Relaxed surfaces of Ta2VO6 (P42/mnm)

Miller indices refer to the conventional cell with roughly a = 4.7 Å, c = 9.1 Å. A slab's termination, or an adsorbate's site, needn't be the most stable one. Unless it was free, the lattice is the bulk crystal's, which may come from another functional.

A (110) slab with N added as an adsorbate (1 N, 72 O, 24 Ta and 12 V atoms, net moment 2.2 μB), relaxed in RPBE with the first 72 atoms held:
109
Lattice="9.1577 0 0 0 13.7294 0 0 0 24.5637" pbc="T T F"
O 4.579 -0.001 6.283
O 4.579 6.864 6.283
O 1.495 6.863 6.362
O 7.663 6.863 6.362
O 1.495 13.728 6.362
O 7.663 13.728 6.362
O 2.957 2.088 7.373
O 6.2 2.088 7.373
O 0 2.183 7.439
O 0 4.681 7.44
O 2.958 4.77 7.368
O 6.199 4.77 7.368
O 0 9.048 7.439
O 2.957 8.953 7.373
O 6.2 8.953 7.373
O 0 11.546 7.44
O 2.958 11.635 7.368
O 6.199 11.635 7.368
V 0 6.862 7.491
Ta 3.025 6.861 7.456
Ta 6.133 6.861 7.456
V 0 13.726 7.491
Ta 3.025 13.726 7.456
Ta 6.133 13.726 7.456
V 4.579 3.428 7.567
V 4.579 10.293 7.567
Ta 1.573 3.431 7.79
Ta 7.585 3.431 7.79
Ta 1.573 10.295 7.79
Ta 7.585 10.295 7.79
O 4.579 6.86 8.875
O 4.579 13.725 8.875
O 1.607 6.861 8.981
O 7.55 6.861 8.981
O 1.607 13.725 8.981
O 7.55 13.725 8.981
O 4.579 3.434 9.501
O 4.579 10.299 9.501
O 1.57 3.433 9.633
O 7.588 3.433 9.633
O 1.57 10.298 9.633
O 7.588 10.298 9.633
Ta 1.575 0 11.031
V 4.579 -0.001 11.032
Ta 7.582 0 11.031
O 0 1.289 11.032
O 2.978 1.428 11.025
O 6.18 1.428 11.025
V 0 3.431 11.031
Ta 3.256 3.432 11.033
Ta 5.902 3.432 11.033
O 2.977 5.436 11.038
O 6.181 5.436 11.038
O 0 5.575 11.033
Ta 1.575 6.865 11.031
V 4.579 6.864 11.032
Ta 7.582 6.865 11.031
O 0 8.154 11.032
O 2.978 8.293 11.025
O 6.18 8.293 11.025
V 0 10.296 11.031
Ta 3.256 10.297 11.033
Ta 5.902 10.297 11.033
O 2.977 12.301 11.038
O 6.181 12.301 11.038
O 0 12.44 11.033
O 1.57 3.431 12.431
O 7.588 3.431 12.431
O 1.57 10.296 12.431
O 7.588 10.296 12.431
O 4.579 3.429 12.566
O 4.579 10.293 12.566
O 1.606 0.006 13.068
O 7.552 0.006 13.068
O 1.606 6.868 13.068
O 7.552 6.868 13.068
O 4.579 0.014 13.166
O 4.579 6.859 13.167
Ta 1.574 3.436 14.277
Ta 7.584 3.436 14.277
Ta 1.58 10.3 14.278
Ta 7.578 10.3 14.278
V 4.579 3.433 14.497
V 0 0.006 14.57
O 0 2.189 14.625
O 0 4.687 14.617
V 0 6.866 14.566
Ta 3.025 6.88 14.599
Ta 6.133 6.879 14.599
O 0 9.051 14.617
O 0 11.551 14.612
Ta 3.024 13.721 14.597
Ta 6.133 13.722 14.597
O 2.956 2.095 14.684
O 6.202 2.095 14.684
O 2.959 4.776 14.681
O 6.199 4.776 14.681
O 2.947 8.954 14.665
O 6.211 8.954 14.663
O 2.946 11.646 14.662
O 6.212 11.647 14.66
V 4.58 10.302 15.094
O 1.494 0.013 15.687
O 7.664 0.012 15.687
O 1.493 6.857 15.686
O 7.665 6.857 15.686
O 4.579 0.017 15.756
O 4.579 6.855 15.757
N 4.583 10.303 16.654

A (110) slab (72 O, 24 Ta and 12 V atoms), relaxed in RPBE with the first 72 atoms held:
108
Lattice="9.1577 0 0 0 13.7294 0 0 0 24.5637" pbc="T T F"
O 4.579 -0.001 6.283
O 4.579 6.864 6.283
O 1.495 6.863 6.362
O 7.663 6.863 6.362
O 1.495 13.728 6.362
O 7.663 13.728 6.362
O 2.957 2.088 7.373
O 6.2 2.088 7.373
O 0 2.183 7.439
O 0 4.681 7.44
O 2.958 4.77 7.368
O 6.199 4.77 7.368
O 0 9.048 7.439
O 2.957 8.953 7.373
O 6.2 8.953 7.373
O 0 11.546 7.44
O 2.958 11.635 7.368
O 6.199 11.635 7.368
V 0 6.862 7.491
Ta 3.025 6.861 7.456
Ta 6.133 6.861 7.456
V 0 13.726 7.491
Ta 3.025 13.726 7.456
Ta 6.133 13.726 7.456
V 4.579 3.428 7.567
V 4.579 10.293 7.567
Ta 1.573 3.431 7.79
Ta 7.585 3.431 7.79
Ta 1.573 10.295 7.79
Ta 7.585 10.295 7.79
O 4.579 6.86 8.875
O 4.579 13.725 8.875
O 1.607 6.861 8.981
O 7.55 6.861 8.981
O 1.607 13.725 8.981
O 7.55 13.725 8.981
O 4.579 3.434 9.501
O 4.579 10.299 9.501
O 1.57 3.433 9.633
O 7.588 3.433 9.633
O 1.57 10.298 9.633
O 7.588 10.298 9.633
Ta 1.575 0 11.031
V 4.579 -0.001 11.032
Ta 7.582 0 11.031
O 0 1.289 11.032
O 2.978 1.428 11.025
O 6.18 1.428 11.025
V 0 3.431 11.031
Ta 3.256 3.432 11.033
Ta 5.902 3.432 11.033
O 2.977 5.436 11.038
O 6.181 5.436 11.038
O 0 5.575 11.033
Ta 1.575 6.865 11.031
V 4.579 6.864 11.032
Ta 7.582 6.865 11.031
O 0 8.154 11.032
O 2.978 8.293 11.025
O 6.18 8.293 11.025
V 0 10.296 11.031
Ta 3.256 10.297 11.033
Ta 5.902 10.297 11.033
O 2.977 12.301 11.038
O 6.181 12.301 11.038
O 0 12.44 11.033
O 1.57 3.431 12.431
O 7.588 3.431 12.431
O 1.57 10.296 12.431
O 7.588 10.296 12.431
O 4.579 3.429 12.566
O 4.579 10.293 12.566
O 1.609 0.001 13.083
O 7.549 0.002 13.082
O 1.611 6.87 13.082
O 7.547 6.869 13.082
O 4.579 0.001 13.188
O 4.579 6.872 13.189
Ta 1.573 3.437 14.274
Ta 7.585 3.437 14.274
Ta 1.572 10.302 14.273
Ta 7.586 10.302 14.273
V 4.579 3.432 14.501
V 4.58 10.297 14.502
V 0 0.005 14.572
Ta 3.023 0.002 14.607
Ta 6.135 0.003 14.607
O 0 2.19 14.627
O 0 4.689 14.619
V 0 6.869 14.573
Ta 3.023 6.869 14.607
Ta 6.135 6.868 14.607
O 0 9.057 14.629
O 0 11.554 14.62
O 2.955 2.095 14.694
O 6.203 2.095 14.695
O 2.96 4.777 14.693
O 6.198 4.776 14.693
O 2.953 8.959 14.696
O 6.205 8.959 14.693
O 2.957 11.641 14.694
O 6.201 11.641 14.692
O 1.495 0.004 15.703
O 7.663 0.003 15.703
O 1.495 6.864 15.704
O 7.663 6.865 15.704
O 4.579 0.006 15.778
O 4.579 6.869 15.778

A (110) slab with H added as an adsorbate (1 H, 72 O, 24 Ta and 12 V atoms, net moment 1 μB), relaxed in RPBE with the first 72 atoms held:
109
Lattice="9.1577 0 0 0 13.7294 0 0 0 24.5637" pbc="T T F"
O 4.579 -0.001 6.283
O 4.579 6.864 6.283
O 1.495 6.863 6.362
O 7.663 6.863 6.362
O 1.495 13.728 6.362
O 7.663 13.728 6.362
O 2.957 2.088 7.373
O 6.2 2.088 7.373
O 0 2.183 7.439
O 0 4.681 7.44
O 2.958 4.77 7.368
O 6.199 4.77 7.368
O 0 9.048 7.439
O 2.957 8.953 7.373
O 6.2 8.953 7.373
O 0 11.546 7.44
O 2.958 11.635 7.368
O 6.199 11.635 7.368
V 0 6.862 7.491
Ta 3.025 6.861 7.456
Ta 6.133 6.861 7.456
V 0 13.726 7.491
Ta 3.025 13.726 7.456
Ta 6.133 13.726 7.456
V 4.579 3.428 7.567
V 4.579 10.293 7.567
Ta 1.573 3.431 7.79
Ta 7.585 3.431 7.79
Ta 1.573 10.295 7.79
Ta 7.585 10.295 7.79
O 4.579 6.86 8.875
O 4.579 13.725 8.875
O 1.607 6.861 8.981
O 7.55 6.861 8.981
O 1.607 13.725 8.981
O 7.55 13.725 8.981
O 4.579 3.434 9.501
O 4.579 10.299 9.501
O 1.57 3.433 9.633
O 7.588 3.433 9.633
O 1.57 10.298 9.633
O 7.588 10.298 9.633
Ta 1.575 0 11.031
V 4.579 -0.001 11.032
Ta 7.582 0 11.031
O 0 1.289 11.032
O 2.978 1.428 11.025
O 6.18 1.428 11.025
V 0 3.431 11.031
Ta 3.256 3.432 11.033
Ta 5.902 3.432 11.033
O 2.977 5.436 11.038
O 6.181 5.436 11.038
O 0 5.575 11.033
Ta 1.575 6.865 11.031
V 4.579 6.864 11.032
Ta 7.582 6.865 11.031
O 0 8.154 11.032
O 2.978 8.293 11.025
O 6.18 8.293 11.025
V 0 10.296 11.031
Ta 3.256 10.297 11.033
Ta 5.902 10.297 11.033
O 2.977 12.301 11.038
O 6.181 12.301 11.038
O 0 12.44 11.033
O 1.57 3.431 12.431
O 7.588 3.431 12.431
O 1.57 10.296 12.431
O 7.588 10.296 12.431
O 4.579 3.429 12.566
O 4.579 10.293 12.566
O 1.606 0.004 13.082
O 7.544 0.004 13.085
O 1.649 6.868 13.1
O 7.516 6.869 13.084
O 4.576 0.003 13.189
O 4.649 6.858 13.163
Ta 1.556 3.428 14.276
Ta 7.579 3.43 14.273
Ta 1.558 10.306 14.275
Ta 7.583 10.3 14.273
V 4.568 3.443 14.506
Ta 6.025 6.875 14.505
V 9.128 6.876 14.477
V 4.569 10.286 14.503
Ta 3.015 0.002 14.606
Ta 6.124 -0.001 14.608
V 9.146 0.003 14.575
O 9.143 2.181 14.636
O 9.143 4.684 14.643
O 9.148 9.056 14.63
O 9.147 11.558 14.629
O 2.95 2.096 14.693
O 6.189 2.099 14.701
O 2.93 4.771 14.715
O 6.217 4.8 14.705
Ta 2.878 6.866 14.72
O 6.215 8.93 14.677
O 2.93 8.961 14.716
O 2.955 11.641 14.69
O 6.188 11.634 14.697
O 1.489 0.002 15.705
O 7.652 0.001 15.707
O 4.571 0.004 15.78
O 4.541 6.865 15.765
O 1.48 6.859 15.875
O 7.593 6.913 15.899
H 7.719 6.339 16.668

A (110) slab with H added as an adsorbate (1 H, 72 O, 24 Ta and 12 V atoms, net moment 0.2 μB), relaxed in RPBE with the first 72 atoms held:
109
Lattice="9.1577 0 0 0 13.7294 0 0 0 24.5637" pbc="T T F"
O 4.579 -0.001 6.283
O 4.579 6.864 6.283
O 1.495 6.863 6.362
O 7.663 6.863 6.362
O 1.495 13.728 6.362
O 7.663 13.728 6.362
O 2.957 2.088 7.373
O 6.2 2.088 7.373
O 0 2.183 7.439
O 0 4.681 7.44
O 2.958 4.77 7.368
O 6.199 4.77 7.368
O 0 9.048 7.439
O 2.957 8.953 7.373
O 6.2 8.953 7.373
O 0 11.546 7.44
O 2.958 11.635 7.368
O 6.199 11.635 7.368
V 0 6.862 7.491
Ta 3.025 6.861 7.456
Ta 6.133 6.861 7.456
V 0 13.726 7.491
Ta 3.025 13.726 7.456
Ta 6.133 13.726 7.456
V 4.579 3.428 7.567
V 4.579 10.293 7.567
Ta 1.573 3.431 7.79
Ta 7.585 3.431 7.79
Ta 1.573 10.295 7.79
Ta 7.585 10.295 7.79
O 4.579 6.86 8.875
O 4.579 13.725 8.875
O 1.607 6.861 8.981
O 7.55 6.861 8.981
O 1.607 13.725 8.981
O 7.55 13.725 8.981
O 4.579 3.434 9.501
O 4.579 10.299 9.501
O 1.57 3.433 9.633
O 7.588 3.433 9.633
O 1.57 10.298 9.633
O 7.588 10.298 9.633
Ta 1.575 0 11.031
V 4.579 -0.001 11.032
Ta 7.582 0 11.031
O 0 1.289 11.032
O 2.978 1.428 11.025
O 6.18 1.428 11.025
V 0 3.431 11.031
Ta 3.256 3.432 11.033
Ta 5.902 3.432 11.033
O 2.977 5.436 11.038
O 6.181 5.436 11.038
O 0 5.575 11.033
Ta 1.575 6.865 11.031
V 4.579 6.864 11.032
Ta 7.582 6.865 11.031
O 0 8.154 11.032
O 2.978 8.293 11.025
O 6.18 8.293 11.025
V 0 10.296 11.031
Ta 3.256 10.297 11.033
Ta 5.902 10.297 11.033
O 2.977 12.301 11.038
O 6.181 12.301 11.038
O 0 12.44 11.033
O 1.57 3.431 12.431
O 7.588 3.431 12.431
O 1.57 10.296 12.431
O 7.588 10.296 12.431
O 4.579 3.429 12.566
O 4.579 10.293 12.566
O 1.615 0.032 13.059
O 7.56 0.012 13.062
O 1.616 6.841 13.059
O 7.561 6.86 13.063
O 4.601 0.017 13.155
O 4.602 6.855 13.155
Ta 1.579 3.435 14.277
Ta 7.589 3.436 14.28
Ta 7.682 10.3 14.269
Ta 1.671 10.299 14.448
V 4.604 3.432 14.497
V 0.024 6.875 14.55
O 9.14 9.01 14.505
V 4.627 10.298 14.486
O 9.142 11.592 14.504
Ta 3.051 0.013 14.584
O 0.017 2.188 14.629
O 0.017 4.686 14.622
Ta 3.05 6.856 14.585
Ta 6.159 6.908 14.601
O 3.047 8.923 14.612
O 3.048 11.677 14.611
V 0.024 13.725 14.553
Ta 6.159 13.691 14.599
O 2.975 2.104 14.688
O 6.224 2.092 14.686
O 2.977 4.766 14.685
O 6.221 4.778 14.685
O 6.214 8.965 14.692
O 6.212 11.636 14.691
O 7.689 -0.001 15.682
O 1.516 6.877 15.668
O 7.689 6.869 15.683
O 1.515 13.722 15.667
O 4.599 0.024 15.755
O 4.599 6.847 15.756
H 1.406 10.3 16.256
